Relaxed crystal structures

MnPt12Sn3 (P4/mmm), relaxed in r2SCAN:
{"group": "P4/mmm", "cell": {"a": 3.993, "c": 16.042}, "sites": [["Mn", "1a", 0, 0, 0], ["Pt", "1c", 0.5, 0.5, 0], ["Pt", "1d", 0.5, 0.5, 0.5], ["Pt", "2h", 0.5, 0.5, 0.2479], ["Pt", "4i", 0, 0.5, 0.1192], ["Pt", "4i", 0, 0.5, 0.3733], ["Sn", "1b", 0, 0, 0.5], ["Sn", "2g", 0, 0, 0.2432]]}

Zr7MnPt8Sn8 (F-43m), relaxed in r2SCAN:
{"group": "F-43m", "cell": {"a": 12.736}, "sites": [["Mn", "4a", 0, 0, 0], ["Zr", "4b", 0.5, 0.5, 0.5], ["Zr", "24g", -0.0013, 0.25, 0.25], ["Sn", "24f", 0.2476, 0, 0], ["Sn", "4c", 0.25, 0.25, 0.25], ["Sn", "4d", 0.75, 0.75, 0.75], ["Pt", "16e", 0.1254, 0.1254, 0.1254], ["Pt", "16e", 0.6248, 0.6248, 0.6248]]}
